Relaxed structures from a DFT study of H2O adsorbed on amorphous Si3N4 with 4.3 F and 4.3 NH per nm²

They can include metastable forms and reference structures, such as a clean host or a free molecule. Learned potentials proposed many of the starting structures, and made any amorphous part.

A slab (F5H20N41OSi31), relaxed in r2SCAN+rVV10 with the first 39 atoms held:
98
Lattice="10.7284 0 0 0.5929 10.8538 0 0 0 26" pbc="T T F"
H 2.188 4.547 5
H 5.754 2.33 5.18
H 10.494 4.261 5.169
H 3.997 7.335 5.398
H 6.981 8.052 5.417
H 3.483 2.948 5.589
H 6.258 10.457 5.727
H 5.228 4.859 5.786
Si 1.007 4.577 5.898
H 1.956 8.568 6.009
H 10.335 1.802 6.179
N 3.734 6.919 6.282
Si 5.192 1.868 6.478
N 3.711 2.662 6.536
N 8.811 6.255 6.483
H 2.967 10.382 6.474
N 5.474 0.144 6.553
H 8.732 0.884 6.606
H 11.187 8.916 6.608
N 0.959 6.191 6.706
Si 7.428 7.49 6.714
N 8.138 0.096 6.828
Si 4.791 5.75 6.882
Si 2.231 7.385 6.867
N 10.335 8.554 7.019
N 1.193 3.546 7.276
Si 10.277 6.88 7.401
N 3.258 10.443 7.433
Si 10.619 2.415 7.501
N 6.178 6.616 7.522
Si 6.697 0.455 7.707
N 6.376 2.136 7.84
Si 2.889 3.427 7.774
Si 9.291 9.658 7.783
Si 8.696 4.95 7.914
N 7.897 8.588 7.904
N 9.094 3.269 7.985
N 3.942 4.813 8.137
N 2.371 7.853 8.543
Si 2.268 0.798 8.618
N 0.543 1.137 8.558
Si 3.485 9.261 8.635
Si 7.495 3.035 8.819
N 9.794 5.96 8.793
N 7.268 4.742 8.879
N 3.084 2.27 9.004
N 4.979 8.633 9.024
Si 6.637 8.919 9.037
Si 6.419 6.2 9.211
N 7.101 10.533 9.349
N 9.641 10.507 9.311
Si 3.929 5.091 9.827
N 3.428 10.562 9.81
Si 10.52 0.253 9.884
Si 1.965 7.064 10.105
N 7.048 7.583 10.076
N 5.009 6.289 10.24
N 2.301 5.334 10.28
N 7.791 2.47 10.425
Si 10.019 5.749 10.459
Si 8.42 10.315 10.523
Si 3.663 2.455 10.632
N 4.65 3.801 10.642
Si 4.697 7.942 10.639
N 0.961 9.68 10.617
N 11.109 7.044 10.746
N 10.499 4.109 10.833
N 3.028 7.994 11.144
N 4.751 1.268 11.217
N 10.478 1.356 11.246
Si 9.423 2.745 11.223
Si 1.432 4.244 11.346
Si 4.379 10.708 11.269
Si 10.642 8.556 11.418
N 8.97 8.842 11.354
Si 6.473 1.726 11.49
H 5.004 4.085 11.548
N 8.708 6.018 11.533
Si 7.925 7.509 11.508
N 2.21 2.709 11.57
N 5.26 9.273 11.615
Si 2.136 9.362 11.848
N 7.324 0.327 11.889
Si 1.271 1.397 12.194
H 8.634 5.404 12.333
N 2.922 10.845 12.309
H 5.676 9.177 12.53
F 6.33 2.755 12.695
F 8.993 3.009 12.738
H 7.815 0.159 12.778
F 1.404 4.936 12.784
F 7.038 7.565 12.833
N 0.856 8.786 12.88
H 0.985 8.05 13.563
F 0.776 1.759 13.66
H 10.374 10.148 13.82
O 9.669 10.749 14.122
H 9.53 0.727 14.293

A slab (F5H20N41OSi31), relaxed in r2SCAN+rVV10 with the first 39 atoms held:
98
Lattice="10.7284 0 0 0.5929 10.8538 0 0 0 26" pbc="T T F"
H 2.188 4.547 5
H 5.754 2.33 5.18
H 10.494 4.261 5.169
H 3.997 7.335 5.398
H 6.981 8.052 5.417
H 3.483 2.948 5.589
H 6.258 10.457 5.727
H 5.228 4.859 5.786
Si 1.007 4.577 5.898
H 1.956 8.568 6.009
H 10.335 1.802 6.179
N 3.734 6.919 6.282
Si 5.192 1.868 6.478
N 3.711 2.662 6.536
N 8.811 6.255 6.483
H 2.967 10.382 6.474
N 5.474 0.144 6.553
H 8.732 0.884 6.606
H 11.187 8.916 6.608
N 0.959 6.191 6.706
Si 7.428 7.49 6.714
N 8.138 0.096 6.828
Si 4.791 5.75 6.882
Si 2.231 7.385 6.867
N 10.335 8.554 7.019
N 1.193 3.546 7.276
Si 10.277 6.88 7.401
N 3.258 10.443 7.433
Si 10.619 2.415 7.501
N 6.178 6.616 7.522
Si 6.697 0.455 7.707
N 6.376 2.136 7.84
Si 2.889 3.427 7.774
Si 9.291 9.658 7.783
Si 8.696 4.95 7.914
N 7.897 8.588 7.904
N 9.094 3.269 7.985
N 3.942 4.813 8.137
N 2.371 7.853 8.543
Si 2.267 0.799 8.616
N 0.543 1.14 8.562
Si 3.482 9.263 8.638
Si 7.493 3.035 8.818
N 9.796 5.958 8.793
N 7.269 4.741 8.882
N 3.087 2.267 9
N 4.98 8.647 9.034
Si 6.639 8.917 9.037
Si 6.416 6.199 9.212
N 7.104 10.532 9.345
N 9.644 10.517 9.313
Si 3.928 5.089 9.828
N 3.421 10.566 9.81
Si 10.525 0.258 9.892
Si 1.956 7.072 10.11
N 7.054 7.579 10.071
N 5.001 6.297 10.223
N 2.297 5.341 10.281
N 7.783 2.459 10.426
Si 10.015 5.757 10.463
Si 8.425 10.331 10.515
Si 3.663 2.461 10.627
Si 4.686 7.941 10.64
N 0.957 9.681 10.621
N 4.651 3.806 10.655
N 11.097 7.057 10.747
N 10.494 4.115 10.842
N 3.023 7.998 11.148
N 4.746 1.269 11.221
Si 9.419 2.745 11.238
N 10.479 1.361 11.256
Si 1.431 4.24 11.331
Si 4.372 10.708 11.265
Si 10.633 8.571 11.44
N 8.951 8.862 11.373
Si 6.458 1.758 11.492
N 8.708 6.03 11.54
Si 7.915 7.515 11.51
N 2.208 2.709 11.564
H 4.837 4.144 11.606
N 5.266 9.272 11.623
N 7.376 0.39 11.885
Si 2.127 9.364 11.86
Si 1.271 1.399 12.207
H 8.611 5.398 12.323
N 2.926 10.844 12.315
H 5.493 9.116 12.597
F 6.311 2.754 12.726
F 8.977 3.046 12.738
F 1.435 4.928 12.788
F 7.04 7.573 12.845
H 7.989 10.766 12.773
N 0.854 8.793 12.88
O 4.339 5.078 13.32
H 3.387 5.033 13.476
H 0.955 8.108 13.615
F 0.805 1.79 13.668
H 4.731 4.492 13.974

A slab (F5H20N41OSi31), relaxed in r2SCAN+rVV10 with the first 39 atoms held:
98
Lattice="10.7284 0 0 0.5929 10.8538 0 0 0 26" pbc="T T F"
H 2.188 4.547 5
H 5.754 2.33 5.18
H 10.494 4.261 5.169
H 3.997 7.335 5.398
H 6.981 8.052 5.417
H 3.483 2.948 5.589
H 6.258 10.457 5.727
H 5.228 4.859 5.786
Si 1.007 4.577 5.898
H 1.956 8.568 6.009
H 10.335 1.802 6.179
N 3.734 6.919 6.282
Si 5.192 1.868 6.478
N 3.711 2.662 6.536
N 8.811 6.255 6.483
H 2.967 10.382 6.474
N 5.474 0.144 6.553
H 8.732 0.884 6.606
H 11.187 8.916 6.608
N 0.959 6.191 6.706
Si 7.428 7.49 6.714
N 8.138 0.096 6.828
Si 4.791 5.75 6.882
Si 2.231 7.385 6.867
N 10.335 8.554 7.019
N 1.193 3.546 7.276
Si 10.277 6.88 7.401
N 3.258 10.443 7.433
Si 10.619 2.415 7.501
N 6.178 6.616 7.522
Si 6.697 0.455 7.707
N 6.376 2.136 7.84
Si 2.889 3.427 7.774
Si 9.291 9.658 7.783
Si 8.696 4.95 7.914
N 7.897 8.588 7.904
N 9.094 3.269 7.985
N 3.942 4.813 8.137
N 2.371 7.853 8.543
Si 2.257 0.789 8.64
N 0.538 1.155 8.586
Si 3.497 9.257 8.634
Si 7.464 3.054 8.802
N 9.805 5.965 8.794
N 7.268 4.751 8.858
N 3.065 2.272 9.006
N 5 8.635 9.02
Si 6.662 8.912 9.049
Si 6.436 6.205 9.205
N 9.667 10.437 9.303
N 7.123 10.532 9.35
Si 3.935 5.086 9.834
N 3.445 10.554 9.827
Si 10.49 0.296 9.9
Si 1.989 7.071 10.137
N 7.113 7.559 10.056
N 5.024 6.286 10.234
N 2.315 5.321 10.345
N 7.684 2.551 10.424
Si 10.066 5.786 10.457
Si 8.45 10.324 10.523
Si 3.691 2.44 10.603
N 4.681 3.788 10.612
Si 4.707 7.93 10.621
N 0.399 7.111 10.749
N 0.989 9.813 10.745
N 10.517 4.125 10.816
N 10.141 1.405 11.15
N 4.793 1.257 11.161
Si 9.307 2.872 11.196
N 3.056 8.027 11.151
Si 4.504 10.652 11.215
Si 1.439 4.162 11.387
N 8.99 8.874 11.423
Si 6.464 1.772 11.482
H 5.013 4.07 11.529
N 8.751 6.027 11.535
Si 7.957 7.513 11.509
Si 10.689 8.618 11.489
N 2.3 2.653 11.641
N 5.412 9.22 11.55
N 7.375 0.402 11.871
Si 2.207 9.429 11.91
H 10.269 1.03 12.084
H 8.733 5.451 12.366
N 3.237 10.73 12.44
H 5.556 9.083 12.545
F 6.277 2.742 12.731
F 8.911 3.17 12.712
F 1.376 4.83 12.839
F 7.074 7.532 12.844
H 8.02 10.809 12.773
Si 2.22 1.485 12.933
N 0.944 8.799 12.927
O 0.753 1.565 13.635
H 1.082 8.052 13.595
F 3.301 1.891 14.026
H 0.687 1.312 14.558
